Relaxed surfaces of DyOCl (P4/nmm)

Miller indices refer to the conventional cell with roughly a = 3.9 Å, c = 6.6 Å. A slab's termination, or an adsorbate's site, needn't be the most stable one. Unless it was free, the lattice is the bulk crystal's, which may come from another functional.

A (001) slab with H2O added as an adsorbate (Cl8Dy8H2O9), relaxed in r2SCAN with the first 16 atoms held:
27
Lattice="3.8753 3.8753 0 -3.8753 3.8753 0 0 0 26.9727" pbc="T T F"
Cl -0.969 2.906 6.328
Cl 2.906 2.906 6.328
Dy 0.969 0.969 7.785
Dy 0.969 4.844 7.785
O -0.969 0.969 8.897
O -2.906 2.906 8.897
O 0.969 2.906 8.897
O -0.969 4.844 8.897
Dy -0.969 2.906 10.013
Dy 2.906 2.906 10.013
Cl 0.969 0.969 11.367
Cl 0.969 4.844 11.367
Cl -0.969 2.906 13.105
Cl 2.906 2.906 13.105
Dy 0.969 0.969 14.46
Dy 0.969 4.844 14.46
O -0.97 0.97 15.578
O -2.906 2.906 15.572
O 0.969 2.906 15.581
O -0.97 4.843 15.578
Dy -0.966 2.907 16.731
Dy -0.963 6.782 16.651
Cl 0.924 0.955 18.118
Cl 0.922 4.856 18.118
O -0.983 2.903 19.274
H -1.523 2.136 19.51
H -1.526 3.668 19.512
